Relaxed structures from a DFT study of these cases:
- bis(ethylcyclopentadienyl)ruthenium adsorbed on a full inhibitor layer of acetic acid (bound by AcOH + OH* → C2H3O2* + H2O; 5.4 per nm²), less one molecule per cell, on amorphous Al2O3 with 7.2 OH per nm²
- the reaction O-H* + Ru(EtCp)2 → O-Ru(EtCp)* + EtCpH (Ru(EtCp)2 = bis(ethylcyclopentadienyl)ruthenium) at a full inhibitor layer of acetic acid (bound by AcOH + OH* → C2H3O2* + H2O; 5.4 per nm²), less one molecule per cell, on amorphous Al2O3 with 7.2 OH per nm²
- the reaction O-H* + Ru(EtCp)2 → O-Ru(EtCp)* + EtCpH (Ru(EtCp)2 = bis(ethylcyclopentadienyl)ruthenium) at a full inhibitor layer of acetic acid (bound by AcOH + OH* → C2H3O2* + H2O; 5.4 per nm²) on amorphous Al2O3 with 7.2 OH per nm²
- the reaction [C2H3O2]* + Ru(EtCp)2 → EtCp* + [C2H3O2]Ru(EtCp)* (Ru(EtCp)2 = bis(ethylcyclopentadienyl)ruthenium) at a full inhibitor layer of acetic acid (bound by AcOH + OH* → C2H3O2* + H2O; 5.4 per nm²), less one molecule per cell, on amorphous Al2O3 with 7.2 OH per nm²
- the reaction [C2H3O2]* + Ru(EtCp)2 → EtCp* + [C2H3O2]Ru(EtCp)* (Ru(EtCp)2 = bis(ethylcyclopentadienyl)ruthenium) at a full inhibitor layer of acetic acid (bound by AcOH + OH* → C2H3O2* + H2O; 5.4 per nm²) on amorphous Al2O3 with 7.2 OH per nm²
- bis(ethylcyclopentadienyl)ruthenium adsorbed on a full inhibitor layer of acetic acid (bound by AcOH + OH* → C2H3O2* + H2O; 5.4 per nm²) on amorphous Al2O3 with 7.2 OH per nm²

They can include metastable forms and reference structures, such as a clean host or a free molecule. Learned potentials proposed many of the starting structures, and made any amorphous part.

A slab (Al36C24H42O66Ru), relaxed in r2SCAN+rVV10 with the first 52 atoms held:
169
Lattice="10.3634 0 0 -0.0736 10.699 0 0 0 32.5" pbc="T T F"
H 0.559 4.656 6
H 9.607 0.713 6.199
H 5.632 10.403 6.731
O 0.467 5.129 6.829
O 9.748 10.666 6.761
H 9.216 6.821 7.071
O 5.081 10.394 7.52
H 5.85 3.325 7.611
H 1.074 0.032 7.696
O 8.667 6.339 7.703
O 9.895 2.857 7.856
O 7.309 9.059 7.923
O 7.394 1.112 8.008
O 5.21 2.731 8.013
O 2.407 3.369 8.13
Al 9.449 4.684 8.081
Al 1.776 5.05 8.104
O 2.843 6.349 8.106
Al 8.641 10.293 8.097
O 1.708 0.529 8.281
Al 1.059 2.227 8.485
Al 5.694 1.061 8.626
O 7.882 4.029 8.639
O 9.609 8.793 8.656
Al 8.473 2.212 8.85
Al 5.698 9.097 8.78
Al 8.071 7.672 8.858
O 3.776 9.044 9.201
Al 3.864 3.176 9.336
O 0.419 4.942 9.326
O 9.387 0.712 9.424
Al 3.141 7.388 9.432
O 4.031 1.361 9.509
O 6.329 7.542 9.528
Al 2.936 10.63 9.5
O 5.972 10.427 9.972
Al 6.879 4.149 10.114
O 0.801 2.328 10.245
O 5.134 4.168 10.174
Al 10.305 8.272 10.16
O 1.593 7.613 10.329
O 9.011 7.104 10.36
O 7.605 2.534 10.503
O 2.728 4.054 10.619
Al 0.226 0.58 10.739
O 4.096 6.629 10.674
Al 0.954 4.024 10.781
O 1.936 10.629 10.955
O 7.274 5.504 11.122
Al 5.875 6.843 11.183
O 9.971 9.604 11.252
Al 4.009 4.947 11.604
Al 5.872 10.18 11.639
Al 8.897 5.899 11.679
O 10.04 4.499 11.927
Al 8.051 1.858 12.1
Al 1.979 7.316 12.097
O 6.362 8.505 12.134
O 9.735 1.274 12.271
O 2.436 5.674 12.53
O 4.406 10.61 12.537
O 6.84 0.667 12.571
O 5.275 5.943 12.616
O 0.3 7.465 12.731
Al 2.556 10.41 12.687
O 4.528 3.616 12.79
Al 10.043 9.119 12.924
O 2.873 8.548 13.039
O 2.319 1.437 13.242
O 7.716 3.199 13.216
O 8.567 5.882 13.423
O 0.874 10.195 13.565
Al 0.43 1.187 13.797
Al 3.515 2.563 13.778
Al 6.06 3.46 13.764
Al 9.459 4.271 13.802
Al 6.906 8.595 13.855
O 8.68 8.553 13.918
Al 5.452 0.38 14.041
Al 2.109 5.41 14.243
O 0.209 2.883 14.326
Al 5.097 6.137 14.303
Al 9.645 6.935 14.431
O 5.128 2.042 14.517
H 1.526 3.337 14.612
O 0.41 5.51 14.593
O 5.498 7.814 14.648
O 2.506 3.737 14.652
Al 3.64 8.348 14.696
O 6.723 10.134 14.765
O 3.431 6.432 14.853
O 6.082 4.822 14.977
O 4.037 10.142 14.986
O 9.424 0.894 15.227
O 8.713 3.961 15.532
O 0.421 8.02 15.451
H 3.412 10.635 15.556
O 8.357 6.663 15.842
Al 8.046 10.598 15.836
O 2.108 1.194 15.972
Al 9.701 2.539 15.996
Al 7.523 5.099 16.04
O 2.478 8.463 16.109
C 1.346 7.925 16.299
H 8.218 7.482 16.363
C 1.981 2.144 16.771
O 8.28 9.116 16.844
H 4.075 2.501 17.03
O 0.857 2.745 16.961
O 7.206 0.884 17.051
H 4.459 5.991 17.168
H 5.697 7.237 17.318
H 0.355 6.421 17.442
O 8.77 2.357 17.602
C 3.14 2.657 17.568
C 1.127 7.178 17.572
O 6.983 4.958 17.689
H 3.001 3.711 17.808
H 4.524 0.152 17.914
C 7.736 1.71 17.883
C 5.135 6.482 17.876
H 2.061 6.736 17.914
C 8.797 9.238 18.065
H 0.815 7.892 18.338
O 9.463 10.202 18.389
H 1.806 10.432 18.372
H 3.195 2.096 18.507
C 6.042 5.442 18.486
H 4.541 6.975 18.643
H 8.68 7.14 18.555
C 4.021 10.257 18.708
C 2.63 10.033 18.946
C 8.449 8.11 18.996
C 7.114 1.888 19.217
H 7.371 8.12 19.175
H 6.159 1.374 19.298
H 7.002 2.954 19.43
O 5.912 5.059 19.629
C 4.759 9.535 19.695
H 5.834 9.526 19.791
H 8.973 8.225 19.942
H 7.814 1.48 19.952
C 2.52 9.163 20.076
H 4.553 3.078 20.428
H 1.883 2.69 20.53
H 1.598 8.808 20.516
C 3.836 8.844 20.546
H 0.182 0.298 20.723
Ru 3.561 0.296 20.703
C 4.031 2.408 21.096
C 2.617 2.215 21.165
H 10.088 1.908 21.267
H 4.136 6.865 21.251
C 10.265 0.883 21.6
C 4.167 7.888 21.65
H 6.334 7.94 21.561
H 9.32 0.495 21.985
C 4.632 1.591 22.1
C 2.331 1.278 22.21
H 5.689 1.519 22.307
C 5.533 8.125 22.281
H 3.384 7.946 22.411
H 5.623 9.155 22.634
C 0.981 0.83 22.675
C 3.587 0.899 22.787
H 5.693 7.45 23.122
H 0.994 10.511 23.068
H 0.679 1.456 23.524
H 3.714 0.201 23.603

A slab (Al36C24H42O66Ru), relaxed in r2SCAN+rVV10 with the first 52 atoms held:
169
Lattice="10.3634 0 0 -0.0736 10.699 0 0 0 32.5" pbc="T T F"
H 0.559 4.656 6
H 9.607 0.713 6.199
H 5.632 10.403 6.731
O 0.467 5.129 6.829
O 9.748 10.666 6.761
H 9.216 6.821 7.071
O 5.081 10.394 7.52
H 5.85 3.325 7.611
H 1.074 0.032 7.696
O 8.667 6.339 7.703
O 9.895 2.857 7.856
O 7.309 9.059 7.923
O 7.394 1.112 8.008
O 5.21 2.731 8.013
O 2.407 3.369 8.13
Al 9.449 4.684 8.081
Al 1.776 5.05 8.104
O 2.843 6.349 8.106
Al 8.641 10.293 8.097
O 1.708 0.529 8.281
Al 1.059 2.227 8.485
Al 5.694 1.061 8.626
O 7.882 4.029 8.639
O 9.609 8.793 8.656
Al 8.473 2.212 8.85
Al 5.698 9.097 8.78
Al 8.071 7.672 8.858
O 3.776 9.044 9.201
Al 3.864 3.176 9.336
O 0.419 4.942 9.326
O 9.387 0.712 9.424
Al 3.141 7.388 9.432
O 4.031 1.361 9.509
O 6.329 7.542 9.528
Al 2.936 10.63 9.5
O 5.972 10.427 9.972
Al 6.879 4.149 10.114
O 0.801 2.328 10.245
O 5.134 4.168 10.174
Al 10.305 8.272 10.16
O 1.593 7.613 10.329
O 9.011 7.104 10.36
O 7.605 2.534 10.503
O 2.728 4.054 10.619
Al 0.226 0.58 10.739
O 4.096 6.629 10.674
Al 0.954 4.024 10.781
O 1.936 10.629 10.955
O 7.274 5.504 11.122
Al 5.875 6.843 11.183
O 9.971 9.604 11.252
Al 4.009 4.947 11.604
Al 5.893 10.165 11.637
Al 8.894 5.908 11.686
O 10.042 4.507 11.931
Al 8.068 1.855 12.102
Al 1.97 7.297 12.102
O 6.372 8.488 12.138
O 9.755 1.269 12.286
O 4.404 10.586 12.503
O 6.833 0.681 12.558
O 2.434 5.658 12.555
O 5.272 5.946 12.622
O 0.289 7.463 12.731
Al 2.562 10.391 12.667
O 4.532 3.628 12.788
Al 10.039 9.127 12.916
O 2.872 8.522 13.036
O 2.339 1.436 13.206
O 7.721 3.197 13.221
O 8.565 5.892 13.434
O 0.895 10.171 13.554
Al 3.507 2.578 13.749
Al 0.481 1.169 13.843
Al 6.061 3.442 13.764
Al 9.476 4.281 13.798
Al 6.905 8.553 13.869
O 8.685 8.579 13.916
Al 5.411 0.371 14.005
O 0.208 2.882 14.34
Al 2.104 5.399 14.278
Al 5.08 6.117 14.313
Al 9.659 6.96 14.437
O 5.099 2.03 14.497
O 0.402 5.506 14.598
H 1.533 3.321 14.663
O 2.513 3.713 14.701
O 5.484 7.789 14.663
Al 3.622 8.313 14.696
O 6.658 10.108 14.713
O 3.422 6.418 14.885
O 6.079 4.804 14.986
O 4.004 10.126 14.959
O 9.364 0.892 15.172
H 3.283 10.597 15.423
O 8.708 3.958 15.536
O 0.453 7.992 15.482
O 1.779 0.938 15.699
O 8.345 6.715 15.786
Al 7.948 10.658 15.757
Al 9.642 2.509 15.949
Al 7.541 5.139 15.979
O 2.498 8.509 16.153
C 1.271 8.276 16.391
H 8.481 7.097 16.686
O 7.001 1.116 16.764
C 1.724 1.616 16.751
O 0.784 2.448 16.992
O 8.23 9.46 16.998
H 6.115 8.022 17.345
H 3.749 1.817 17.351
O 8.686 2.303 17.569
H 5.498 9.64 17.601
C 7.532 1.823 17.69
O 7.021 5.147 17.678
C 2.805 1.458 17.775
C 0.809 8.346 17.806
H 10.26 8.94 17.875
H 2.937 0.396 17.989
H 3.489 4.282 17.964
C 6.146 8.868 18.031
H 0.545 7.335 18.131
C 7.534 9.446 18.143
H 10.067 4.638 18.422
O 8.336 6.815 18.397
H 1.587 8.737 18.456
C 7.502 5.941 18.616
H 2.572 2.013 18.68
H 6.15 3.011 18.723
H 3.066 6.825 18.702
C 6.739 2.108 18.913
C 3.551 4.66 18.974
H 5.769 8.59 19.013
H 6.072 1.279 19.137
O 7.974 9.916 19.168
C 3.324 6.013 19.366
C 10.258 4.506 19.476
H 0.347 2.324 19.615
H 7.409 2.303 19.748
H 5.85 5.825 19.928
C 6.933 5.724 19.977
C 0.254 3.28 20.109
H 4.118 2.865 20.201
C 3.877 3.916 20.152
H 7.151 4.708 20.312
H 9.958 6.56 20.311
Ru 1.871 4.724 20.373
C 10.213 5.525 20.477
H 7.352 6.442 20.676
C 3.503 6.101 20.783
C 3.854 4.801 21.277
H 3.398 6.997 21.376
C 0.44 3.528 21.508
C 0.178 4.919 21.728
H 1.406 1.746 22.141
H 9.303 1.309 22.237
C 0.729 2.5 22.552
C 4.241 4.431 22.674
H 0.225 5.423 22.682
H 4 3.375 22.833
H 5.332 4.51 22.767
C 9.813 1.825 23.053
H 1.254 2.972 23.388
H 9.124 2.563 23.467
H 2.497 5.231 23.669
H 3.876 6.33 23.664
H 10.033 1.091 23.831
C 3.584 5.283 23.752
H 3.873 4.943 24.747

A slab (Al36C24H42O66Ru), relaxed in r2SCAN+rVV10 with the first 52 atoms held:
169
Lattice="10.3634 0 0 -0.0736 10.699 0 0 0 32.5" pbc="T T F"
H 0.559 4.656 6
H 9.607 0.713 6.199
H 5.632 10.403 6.731
O 0.467 5.129 6.829
O 9.748 10.666 6.761
H 9.216 6.821 7.071
O 5.081 10.394 7.52
H 5.85 3.325 7.611
H 1.074 0.032 7.696
O 8.667 6.339 7.703
O 9.895 2.857 7.856
O 7.309 9.059 7.923
O 7.394 1.112 8.008
O 5.21 2.731 8.013
O 2.407 3.369 8.13
Al 9.449 4.684 8.081
Al 1.776 5.05 8.104
O 2.843 6.349 8.106
Al 8.641 10.293 8.097
O 1.708 0.529 8.281
Al 1.059 2.227 8.485
Al 5.694 1.061 8.626
O 7.882 4.029 8.639
O 9.609 8.793 8.656
Al 8.473 2.212 8.85
Al 5.698 9.097 8.78
Al 8.071 7.672 8.858
O 3.776 9.044 9.201
Al 3.864 3.176 9.336
O 0.419 4.942 9.326
O 9.387 0.712 9.424
Al 3.141 7.388 9.432
O 4.031 1.361 9.509
O 6.329 7.542 9.528
Al 2.936 10.63 9.5
O 5.972 10.427 9.972
Al 6.879 4.149 10.114
O 0.801 2.328 10.245
O 5.134 4.168 10.174
Al 10.305 8.272 10.16
O 1.593 7.613 10.329
O 9.011 7.104 10.36
O 7.605 2.534 10.503
O 2.728 4.054 10.619
Al 0.226 0.58 10.739
O 4.096 6.629 10.674
Al 0.954 4.024 10.781
O 1.936 10.629 10.955
O 7.274 5.504 11.122
Al 5.875 6.843 11.183
O 9.971 9.604 11.252
Al 4.009 4.947 11.604
Al 5.877 10.178 11.636
Al 8.896 5.904 11.681
O 10.038 4.502 11.926
Al 8.06 1.852 12.095
Al 1.979 7.31 12.1
O 6.38 8.507 12.116
O 9.743 1.269 12.275
O 2.431 5.665 12.53
O 4.407 10.602 12.53
O 6.841 0.669 12.566
O 5.267 5.947 12.631
O 0.295 7.461 12.73
Al 2.557 10.397 12.68
O 4.536 3.602 12.759
Al 10.041 9.117 12.924
O 2.867 8.544 13.039
O 2.324 1.432 13.229
O 7.73 3.194 13.209
O 8.57 5.886 13.429
O 0.876 10.187 13.564
Al 3.522 2.563 13.744
Al 6.065 3.452 13.735
Al 0.449 1.18 13.805
Al 9.463 4.272 13.789
Al 6.904 8.596 13.841
O 8.681 8.553 13.931
Al 5.44 0.375 14.035
Al 2.119 5.407 14.248
O 0.208 2.879 14.319
Al 5.103 6.143 14.339
Al 9.658 6.932 14.436
O 5.122 2.04 14.501
H 1.543 3.332 14.611
O 0.418 5.502 14.592
O 5.486 7.837 14.606
O 2.52 3.723 14.655
Al 3.646 8.341 14.699
O 6.715 10.135 14.753
O 6.094 4.795 14.942
O 3.425 6.437 14.856
O 4.032 10.143 14.986
O 9.408 0.895 15.232
O 0.439 8.013 15.45
O 8.717 3.974 15.524
H 3.357 10.628 15.504
Al 8.02 10.613 15.824
O 1.97 1.081 15.872
O 8.388 6.656 15.868
Al 9.687 2.545 15.964
Al 7.511 5.111 16.004
O 2.483 8.483 16.125
H 8.195 7.485 16.349
C 1.354 7.941 16.311
C 1.92 1.99 16.722
O 0.855 2.679 16.943
O 8.288 9.167 16.866
O 7.151 0.948 16.991
H 4.031 1.962 17.097
O 5.529 6.454 17.195
H 0.388 6.421 17.454
C 3.117 2.342 17.553
O 8.749 2.375 17.582
C 1.124 7.212 17.595
H 3.172 3.425 17.67
O 6.956 4.83 17.689
C 7.68 1.772 17.818
C 5.937 5.602 17.98
H 2.067 6.816 17.967
C 8.531 9.251 18.168
H 0.753 7.921 18.34
H 2.993 1.897 18.547
H 8.594 7.121 18.497
H 1.281 10.568 18.529
O 8.984 10.251 18.691
H 7.069 7.902 18.888
C 8.155 8.016 18.94
H 3.961 10.398 18.897
H 5.93 1.822 19.047
C 7.002 1.994 19.124
H 0.682 2.812 19.286
C 5.329 5.379 19.334
H 5.04 4.332 19.435
C 1.789 10.116 19.369
H 7.226 2.991 19.494
H 4.468 6.025 19.48
C 3.203 10.03 19.575
H 7.415 1.255 19.815
H 9.396 4.559 19.834
H 8.466 8.108 19.977
H 6.064 9.965 19.972
H 6.078 5.573 20.105
H 9.816 2.154 20.328
C 0.289 2.858 20.303
H 3.243 3.16 20.388
H 0.602 5.001 20.522
C 1.146 9.486 20.481
C 10.148 4.277 20.577
H 0.079 9.423 20.623
C 3.445 9.353 20.816
H 5.03 7.962 21.047
C 5.897 9.928 21.05
Ru 2.355 0.481 21.193
C 2.747 2.626 21.185
C 1.333 2.403 21.273
H 5.723 0.239 21.382
C 2.166 9.018 21.369
C 4.769 8.969 21.399
H 6.836 9.626 21.518
H 9.7 4.358 21.57
C 3.38 2.042 22.328
H 2.007 8.513 22.312
C 1.103 1.682 22.491
H 4.437 2.051 22.547
H 4.664 8.891 22.486
H 0.138 1.341 22.839
C 2.358 1.456 23.138
H 2.51 0.922 24.065

A slab (Al36C10H24O66), relaxed in r2SCAN+rVV10 with the first 52 atoms held:
136
Lattice="10.3634 0 0 -0.0736 10.699 0 0 0 27.5" pbc="T T F"
H 0.559 4.656 6
H 9.607 0.713 6.199
H 5.632 10.403 6.731
O 0.467 5.129 6.829
O 9.748 10.666 6.761
H 9.216 6.821 7.071
O 5.081 10.394 7.52
H 5.85 3.325 7.611
H 1.074 0.032 7.696
O 8.667 6.339 7.703
O 9.895 2.857 7.856
O 7.309 9.059 7.923
O 7.394 1.112 8.008
O 5.21 2.731 8.013
O 2.407 3.369 8.13
Al 9.449 4.684 8.081
Al 1.776 5.05 8.104
O 2.843 6.349 8.106
Al 8.641 10.293 8.097
O 1.708 0.529 8.281
Al 1.059 2.227 8.485
Al 5.694 1.061 8.626
O 7.882 4.029 8.639
O 9.609 8.793 8.656
Al 8.473 2.212 8.85
Al 5.698 9.097 8.78
Al 8.071 7.672 8.858
O 3.776 9.044 9.201
Al 3.864 3.176 9.336
O 0.419 4.942 9.326
O 9.387 0.712 9.424
Al 3.141 7.388 9.432
O 4.031 1.361 9.509
O 6.329 7.542 9.528
Al 2.936 10.63 9.5
O 5.972 10.427 9.972
Al 6.879 4.149 10.114
O 0.801 2.328 10.245
O 5.134 4.168 10.174
Al 10.305 8.272 10.16
O 1.593 7.613 10.329
O 9.011 7.104 10.36
O 7.605 2.534 10.503
O 2.728 4.054 10.619
Al 0.226 0.58 10.739
O 4.096 6.629 10.674
Al 0.954 4.024 10.781
O 1.936 10.629 10.955
O 7.274 5.504 11.122
Al 5.875 6.843 11.183
O 9.971 9.604 11.252
Al 4.009 4.947 11.604
Al 5.885 10.178 11.634
Al 8.895 5.906 11.684
O 10.039 4.503 11.929
Al 8.072 1.852 12.098
Al 1.973 7.303 12.099
O 6.387 8.505 12.11
O 9.756 1.265 12.29
O 2.43 5.66 12.538
O 4.409 10.598 12.517
O 6.842 0.675 12.563
O 5.267 5.947 12.629
O 0.289 7.462 12.728
Al 2.56 10.396 12.672
O 4.534 3.609 12.765
Al 10.04 9.122 12.923
O 2.869 8.538 13.028
O 2.334 1.434 13.219
O 7.731 3.196 13.21
O 8.568 5.892 13.432
O 0.885 10.177 13.567
Al 3.518 2.571 13.745
Al 6.067 3.451 13.736
Al 0.475 1.174 13.848
Al 9.462 4.273 13.794
Al 6.904 8.588 13.832
O 8.684 8.559 13.941
Al 5.433 0.378 14.021
O 0.197 2.879 14.343
Al 2.116 5.404 14.259
Al 5.1 6.139 14.336
Al 9.666 6.934 14.437
O 5.117 2.04 14.501
H 1.54 3.328 14.647
O 0.415 5.5 14.594
O 5.482 7.833 14.595
O 2.517 3.717 14.682
Al 3.645 8.331 14.681
O 6.694 10.124 14.736
O 6.091 4.796 14.944
O 3.424 6.435 14.86
O 4.018 10.142 14.964
O 9.369 0.892 15.227
O 0.472 7.997 15.443
H 3.313 10.615 15.446
O 8.703 3.984 15.526
O 1.813 1.012 15.753
Al 7.993 10.598 15.809
O 8.405 6.66 15.882
Al 9.634 2.535 15.963
Al 7.504 5.127 16.008
O 2.51 8.5 16.133
H 8.191 7.492 16.351
C 1.328 8.109 16.354
C 1.774 1.777 16.742
O 8.249 9.162 16.868
O 7.103 0.914 16.971
O 0.785 2.549 16.996
H 3.722 2.452 17.151
O 5.591 6.509 17.16
O 8.658 2.382 17.569
C 2.96 1.851 17.659
O 6.941 4.837 17.695
H 3.379 0.858 17.821
C 7.604 1.755 17.797
H 0.104 7.143 17.809
C 0.968 7.801 17.772
C 5.952 5.652 17.964
C 8.485 9.302 18.167
H 1.822 7.349 18.275
H 0.73 8.738 18.283
H 2.699 2.324 18.602
H 8.267 7.2 18.599
O 9.038 10.279 18.633
H 5.812 1.919 18.929
H 6.881 8.198 18.991
C 7.974 8.167 19.01
C 6.888 1.957 19.088
H 4.82 4.492 19.336
C 5.308 5.468 19.306
H 7.187 2.895 19.544
H 4.574 6.249 19.486
H 7.166 1.127 19.741
H 8.332 8.269 20.031
H 6.069 5.471 20.087

A slab (Al36C10H24O66), relaxed in r2SCAN+rVV10 with the first 52 atoms held:
136
Lattice="10.3634 0 0 -0.0736 10.699 0 0 0 27.5" pbc="T T F"
H 0.559 4.656 6
H 9.607 0.713 6.199
H 5.632 10.403 6.731
O 0.467 5.129 6.829
O 9.748 10.666 6.761
H 9.216 6.821 7.071
O 5.081 10.394 7.52
H 5.85 3.325 7.611
H 1.074 0.032 7.696
O 8.667 6.339 7.703
O 9.895 2.857 7.856
O 7.309 9.059 7.923
O 7.394 1.112 8.008
O 5.21 2.731 8.013
O 2.407 3.369 8.13
Al 9.449 4.684 8.081
Al 1.776 5.05 8.104
O 2.843 6.349 8.106
Al 8.641 10.293 8.097
O 1.708 0.529 8.281
Al 1.059 2.227 8.485
Al 5.694 1.061 8.626
O 7.882 4.029 8.639
O 9.609 8.793 8.656
Al 8.473 2.212 8.85
Al 5.698 9.097 8.78
Al 8.071 7.672 8.858
O 3.776 9.044 9.201
Al 3.864 3.176 9.336
O 0.419 4.942 9.326
O 9.387 0.712 9.424
Al 3.141 7.388 9.432
O 4.031 1.361 9.509
O 6.329 7.542 9.528
Al 2.936 10.63 9.5
O 5.972 10.427 9.972
Al 6.879 4.149 10.114
O 0.801 2.328 10.245
O 5.134 4.168 10.174
Al 10.305 8.272 10.16
O 1.593 7.613 10.329
O 9.011 7.104 10.36
O 7.605 2.534 10.503
O 2.728 4.054 10.619
Al 0.226 0.58 10.739
O 4.096 6.629 10.674
Al 0.954 4.024 10.781
O 1.936 10.629 10.955
O 7.274 5.504 11.122
Al 5.875 6.843 11.183
O 9.971 9.604 11.252
Al 4.009 4.947 11.604
Al 5.886 10.178 11.638
Al 8.895 5.902 11.679
O 10.04 4.504 11.928
Al 8.071 1.854 12.105
Al 1.974 7.306 12.099
O 6.371 8.499 12.128
O 9.755 1.265 12.293
O 2.433 5.663 12.54
O 4.41 10.6 12.523
O 6.844 0.671 12.57
O 5.272 5.946 12.612
O 0.297 7.471 12.735
Al 2.56 10.406 12.674
O 4.53 3.629 12.795
Al 10.042 9.131 12.923
O 2.876 8.536 13.03
O 2.339 1.44 13.221
O 7.721 3.201 13.216
O 8.568 5.895 13.423
O 0.89 10.182 13.566
Al 3.515 2.574 13.765
Al 6.065 3.456 13.767
Al 9.456 4.277 13.8
Al 6.906 8.578 13.849
Al 0.471 1.175 13.871
O 8.685 8.565 13.928
Al 5.437 0.377 14.027
O 0.185 2.885 14.349
Al 2.106 5.396 14.257
Al 5.088 6.129 14.298
Al 9.659 6.944 14.427
O 5.119 2.038 14.51
O 0.409 5.509 14.595
O 5.492 7.803 14.644
H 1.526 3.327 14.663
O 2.506 3.717 14.693
Al 3.635 8.333 14.682
O 6.688 10.112 14.749
O 3.425 6.424 14.861
O 6.079 4.824 14.972
O 4.015 10.135 14.971
O 9.349 0.895 15.216
O 8.693 3.995 15.527
O 0.457 8.002 15.463
H 3.306 10.606 15.453
O 1.795 1.009 15.748
O 8.366 6.69 15.84
Al 7.991 10.592 15.826
Al 9.608 2.534 15.975
Al 7.511 5.138 16.035
O 2.509 8.469 16.135
H 8.233 7.504 16.371
C 1.336 8.038 16.357
C 1.736 1.746 16.762
O 8.244 9.137 16.868
O 7.105 0.874 17.007
O 0.754 2.531 16.995
H 4.442 6.319 17.195
H 3.703 1.178 17.423
H 5.828 7.394 17.369
O 8.621 2.395 17.56
O 6.926 5.038 17.669
C 1.034 7.585 17.748
C 2.842 1.745 17.771
C 7.599 1.726 17.833
H 0.127 6.988 17.775
C 5.19 6.687 17.904
H 3.133 2.771 17.999
H 1.878 7.016 18.137
C 8.708 9.334 18.102
C 5.962 5.507 18.446
H 0.913 8.467 18.382
O 9.354 10.322 18.393
H 2.464 1.309 18.699
H 4.667 7.196 18.711
H 8.314 7.277 18.655
C 6.932 1.922 19.143
C 8.319 8.275 19.093
H 6.594 2.959 19.234
H 6.099 1.235 19.266
H 7.297 8.486 19.422
O 5.7 5.005 19.517
H 7.675 1.765 19.925
H 8.974 8.309 19.959

A slab (Al36C10H24O66), relaxed in r2SCAN+rVV10 with the first 52 atoms held:
136
Lattice="10.3634 0 0 -0.0736 10.699 0 0 0 27.5" pbc="T T F"
H 0.559 4.656 6
H 9.607 0.713 6.199
H 5.632 10.403 6.731
O 0.467 5.129 6.829
O 9.748 10.666 6.761
H 9.216 6.821 7.071
O 5.081 10.394 7.52
H 5.85 3.325 7.611
H 1.074 0.032 7.696
O 8.667 6.339 7.703
O 9.895 2.857 7.856
O 7.309 9.059 7.923
O 7.394 1.112 8.008
O 5.21 2.731 8.013
O 2.407 3.369 8.13
Al 9.449 4.684 8.081
Al 1.776 5.05 8.104
O 2.843 6.349 8.106
Al 8.641 10.293 8.097
O 1.708 0.529 8.281
Al 1.059 2.227 8.485
Al 5.694 1.061 8.626
O 7.882 4.029 8.639
O 9.609 8.793 8.656
Al 8.473 2.212 8.85
Al 5.698 9.097 8.78
Al 8.071 7.672 8.858
O 3.776 9.044 9.201
Al 3.864 3.176 9.336
O 0.419 4.942 9.326
O 9.387 0.712 9.424
Al 3.141 7.388 9.432
O 4.031 1.361 9.509
O 6.329 7.542 9.528
Al 2.936 10.63 9.5
O 5.972 10.427 9.972
Al 6.879 4.149 10.114
O 0.801 2.328 10.245
O 5.134 4.168 10.174
Al 10.305 8.272 10.16
O 1.593 7.613 10.329
O 9.011 7.104 10.36
O 7.605 2.534 10.503
O 2.728 4.054 10.619
Al 0.226 0.58 10.739
O 4.096 6.629 10.674
Al 0.954 4.024 10.781
O 1.936 10.629 10.955
O 7.274 5.504 11.122
Al 5.875 6.843 11.183
O 9.971 9.604 11.252
Al 4.009 4.947 11.604
Al 5.889 10.167 11.635
Al 8.891 5.908 11.672
O 10.034 4.524 11.906
Al 8.044 1.878 12.094
Al 2 7.318 12.105
O 6.39 8.499 12.139
O 9.721 1.274 12.229
O 4.428 10.624 12.523
O 6.861 0.659 12.56
O 2.438 5.666 12.552
O 5.279 5.942 12.616
O 0.327 7.483 12.743
Al 2.587 10.439 12.693
O 4.46 3.644 12.883
Al 10.077 9.136 12.922
O 2.891 8.569 13.034
O 7.698 3.223 13.193
O 2.349 1.464 13.338
O 8.589 5.921 13.421
O 0.895 10.238 13.536
Al 0.446 1.254 13.693
Al 6.053 3.488 13.768
Al 9.478 4.3 13.771
Al 6.945 8.58 13.862
O 8.729 8.589 13.948
Al 5.523 0.395 14.007
Al 3.532 2.565 13.983
O 0.156 2.911 14.207
Al 2.125 5.418 14.273
Al 5.103 6.142 14.311
Al 9.693 6.958 14.429
O 5.212 2.04 14.528
O 0.429 5.522 14.609
O 5.541 7.809 14.656
Al 3.667 8.359 14.685
O 6.792 10.141 14.742
O 3.437 6.494 14.847
O 2.711 3.858 14.911
O 6.119 4.851 14.979
O 4.128 10.13 14.954
O 9.58 0.877 15.22
O 0.504 8.03 15.434
H 2.055 3.472 15.547
O 8.741 3.976 15.523
H 3.672 10.62 15.664
Al 8.152 10.608 15.75
O 8.388 6.7 15.838
Al 9.798 2.583 15.877
Al 7.565 5.125 16.029
O 2.527 8.549 16.149
O 2.921 1.435 16.173
H 8.293 7.481 16.413
C 1.352 8.112 16.355
O 1.117 2.629 16.649
O 7.336 1.001 16.9
C 1.944 1.647 16.902
O 8.378 9.225 16.881
O 8.982 2.346 17.558
O 6.838 5.012 17.645
H 0.198 6.965 17.747
C 7.894 1.761 17.766
C 0.985 7.72 17.751
H 0.653 0.444 18.091
C 1.673 0.833 18.12
H 2.396 0.027 18.215
C 8.448 9.39 18.195
H 1.863 7.36 18.283
H 0.617 8.608 18.273
H 6.843 7.991 18.474
C 7.554 5.164 18.742
O 8.766 5.294 18.741
O 9.066 10.3 18.716
H 6.217 2.44 18.832
H 1.715 1.489 18.993
C 7.729 8.352 18.997
C 7.171 1.959 19.052
H 8.404 7.505 19.146
H 6.961 0.987 19.493
H 7.758 2.565 19.736
H 5.933 4.476 19.985
C 6.729 5.218 20.002
H 7.47 8.756 19.973
H 6.247 6.197 20.053
H 7.361 5.091 20.877
